Relaxed crystal structures

Na6CrO4(O2)2 (P31m), relaxed in r2SCAN:
{"group": "P31m", "cell": {"a": 6.741, "c": 4.841}, "sites": [["Na", "3c", 0.3443, 0, 0], ["Na", "3c", 0.5695, 0, 0.4844], ["Cr", "1a", 0, 0, 0.5888], ["O", "1a", 0, 0, 0.9286], ["O", "2b", "1/3", "2/3", 0.1522], ["O", "2b", "1/3", "2/3", 0.8372], ["O", "3c", 0.2312, 0, 0.4826]]}

Na6CrO4(O2)2 (P21/m), relaxed in r2SCAN:
{"group": "P2_1/m", "cell": {"a": 7.428, "b": 11.651, "c": 4.8, "beta": 90.08}, "sites": [["Cr", "2e", 0.6437, 0.25, 0.3381], ["O", "2e", 0.6415, 0.25, 0.6803], ["O", "2e", 0.8567, 0.25, 0.2391], ["O", "4f", 0.539, 0.3674, 0.2344], ["Na", "2e", -0.0267, 0.25, 0.7542], ["Na", "4f", 0.4425, 0.4126, 0.7602], ["Na", "2e", 0.235, 0.25, 0.2456], ["Na", "4f", 0.9549, 0.4393, 0.2483], ["O", "4f", 0.1567, 0.3939, 0.9073], ["O", "4f", 0.1587, 0.3937, 0.5916]]}

Na6SiO4(O2)2 (P21/m), relaxed in r2SCAN:
{"group": "P2_1/m", "cell": {"a": 6.885, "b": 12.117, "c": 4.899, "beta": 88.75}, "sites": [["Si", "2e", 0.6461, 0.25, 0.3289], ["O", "2e", 0.6321, 0.25, 0.6602], ["O", "2e", 0.8814, 0.25, 0.2425], ["O", "4f", 0.5476, 0.3672, 0.2271], ["Na", "2e", 0.9341, 0.25, 0.7693], ["Na", "4f", 0.4977, 0.41, 0.7676], ["Na", "2e", 0.2416, 0.25, 0.2388], ["Na", "4f", 0.889, 0.4292, 0.2439], ["O", "4f", 0.1467, 0.393, 0.8818], ["O", "4f", 0.1458, 0.3941, 0.6051]]}

Na6WO4(O2)2 (P21/m), relaxed in r2SCAN:
{"group": "P2_1/m", "cell": {"a": 8.137, "b": 11.598, "c": 4.646, "beta": 90.16}, "sites": [["W", "2e", 0.6256, 0.25, 0.3386], ["O", "2e", 0.6166, 0.25, 0.7198], ["O", "2e", 0.8405, 0.25, 0.2498], ["O", "4f", 0.5192, 0.3786, 0.2374], ["Na", "2e", 0.9792, 0.25, 0.7537], ["Na", "4f", 0.4072, 0.4203, 0.7671], ["Na", "2e", 0.2233, 0.25, 0.248], ["Na", "4f", 0.9549, 0.4373, 0.2489], ["O", "4f", 0.1456, 0.3938, 0.9143], ["O", "4f", 0.1497, 0.3943, 0.5866]]}

Na6(O2)2(SeO4) (P21/m), no spin, relaxed in r2SCAN:
{"group": "P2_1/m", "cell": {"a": 7.67, "b": 11.524, "c": 4.816, "beta": 90.05}, "sites": [["Se", "2e", 0.6333, 0.25, 0.3306], ["O", "2e", 0.6312, 0.25, 0.6731], ["O", "2e", 0.839, 0.25, 0.2296], ["O", "4f", 0.529, 0.3678, 0.2272], ["Na", "2e", -0.0319, 0.25, 0.7531], ["Na", "4f", 0.4258, 0.4122, 0.7617], ["Na", "2e", 0.232, 0.25, 0.245], ["Na", "4f", 0.9578, 0.4389, 0.2484], ["O", "4f", 0.1498, 0.3925, 0.9077], ["O", "4f", 0.1527, 0.393, 0.5908]]}

Cd6HfO8 (Fm-3m), relaxed in r2SCAN:
{"group": "Fm-3m", "cell": {"a": 9.388}, "sites": [["Cd", "24d", 0, 0.25, 0.25], ["Hf", "4a", 0, 0, 0], ["O", "8c", 0.25, 0.25, 0.25], ["O", "24e", 0.2235, 0, 0]]}

Na6VO4(O2)2 (P21/m), relaxed in r2SCAN:
{"group": "P2_1/m", "cell": {"a": 7.797, "b": 11.181, "c": 4.814, "beta": 89.72}, "sites": [["V", "2e", 0.6173, 0.25, 0.3327], ["O", "2e", 0.6177, 0.25, 0.6854], ["O", "2e", 0.8311, 0.25, 0.2343], ["O", "4f", 0.5084, 0.3774, 0.2392], ["Na", "2e", 0.913, 0.25, 0.7604], ["Na", "4f", 0.4353, 0.4139, 0.7624], ["Na", "2e", 0.2488, 0.25, 0.243], ["Na", "4f", 0.9432, 0.4296, 0.2496], ["O", "4f", 0.1382, 0.3827, 0.8963], ["O", "4f", 0.136, 0.3816, 0.6018]]}

Na6VO4(O2)2 (P21/m), relaxed in HSE06:
{"group": "P2_1/m", "cell": {"a": 7.904, "b": 11.11, "c": 4.876, "beta": 89.44}, "sites": [["V", "2e", 0.6135, 0.25, 0.3304], ["O", "2e", 0.6147, 0.25, 0.6755], ["O", "2e", 0.8224, 0.25, 0.2281], ["O", "4f", 0.5061, 0.3766, 0.2379], ["Na", "2e", 0.906, 0.25, 0.7626], ["Na", "4f", 0.4334, 0.414, 0.7652], ["Na", "2e", 0.2495, 0.25, 0.2432], ["Na", "4f", 0.9462, 0.4276, 0.2497], ["O", "4f", 0.1375, 0.382, 0.8918], ["O", "4f", 0.13, 0.3797, 0.6062]]}

Na6CrO4(O2)2 (P21/m), relaxed in HSE06:
{"group": "P2_1/m", "cell": {"a": 7.638, "b": 11.665, "c": 4.831, "beta": 90.16}, "sites": [["Cr", "2e", 0.6348, 0.25, 0.3354], ["O", "2e", 0.6297, 0.25, 0.671], ["O", "2e", 0.8399, 0.25, 0.2399], ["O", "4f", 0.5344, 0.3657, 0.2305], ["Na", "2e", 0.9698, 0.25, 0.7535], ["Na", "4f", 0.4271, 0.4112, 0.7627], ["Na", "2e", 0.2297, 0.25, 0.2469], ["Na", "4f", 0.9566, 0.4388, 0.2487], ["O", "4f", 0.1495, 0.3929, 0.9049], ["O", "4f", 0.1523, 0.393, 0.5951]]}

Na6TiO4(O2)2 (P21/m), relaxed in r2SCAN:
{"group": "P2_1/m", "cell": {"a": 7.225, "b": 12.348, "c": 4.656, "beta": 89.23}, "sites": [["Ti", "2e", 0.639, 0.25, 0.323], ["O", "2e", 0.6327, 0.25, 0.708], ["O", "2e", 0.8924, 0.25, 0.2524], ["O", "4f", 0.5373, 0.384, 0.2452], ["Na", "2e", 0.9378, 0.25, 0.7609], ["Na", "4f", 0.4925, 0.4168, 0.7583], ["Na", "2e", 0.2288, 0.25, 0.2417], ["Na", "4f", 0.8858, 0.4305, 0.2431], ["O", "4f", 0.143, 0.393, 0.891], ["O", "4f", 0.1432, 0.3939, 0.6005]]}

Na6CrO4(O2)2 (Pmn21), relaxed in r2SCAN:
{"group": "Pmn2_1", "cell": {"a": 11.593, "b": 4.878, "c": 6.755}, "sites": [["Cr", "2a", 0, 0.6007, 0], ["O", "2a", 0, 0.938, 0.0007], ["O", "2a", 0, 0.4923, 0.2301], ["O", "4b", 0.1161, 0.4933, 0.8845], ["Na", "2a", 0, 0.0089, 0.3449], ["Na", "4b", 0.1721, 0.0266, 0.8282], ["Na", "2a", 0, 0.5005, 0.5683], ["Na", "4b", 0.2157, 0.463, 0.2114], ["O", "4b", 0.1686, 0.1592, 0.4965], ["O", "4b", 0.1643, 0.8473, 0.5074]]}

Na6CrO4(O2)2 (P21/c), relaxed in r2SCAN:
{"group": "P2_1/a", "cell": {"a": 7.24, "b": 22.745, "c": 4.851, "beta": 90.79}, "sites": [["Cr", "4e", 0.6707, 0.8806, 0.3415], ["O", "4e", 0.686, 0.8832, 0.6798], ["O", "4e", 0.8756, 0.8631, 0.229], ["O", "4e", 0.611, 0.9466, 0.2305], ["O", "4e", 0.5219, 0.8289, 0.2533], ["Na", "4e", 0.017, 0.8711, 0.7714], ["Na", "4e", 0.622, 0.9845, 0.7605], ["Na", "4e", 0.4965, 0.796, 0.7719], ["Na", "4e", 0.217, 0.8582, 0.2628], ["Na", "4e", 0.8987, 0.9887, 0.2472], ["Na", "4e", 0.8736, 0.7625, 0.2606], ["O", "4e", 0.1773, 0.7846, 0.9174], ["O", "4e", 0.1723, 0.7854, 0.6041], ["O", "4e", 0.1663, 0.9499, 0.4071], ["O", "4e", 0.1625, 0.9482, 0.095]]}
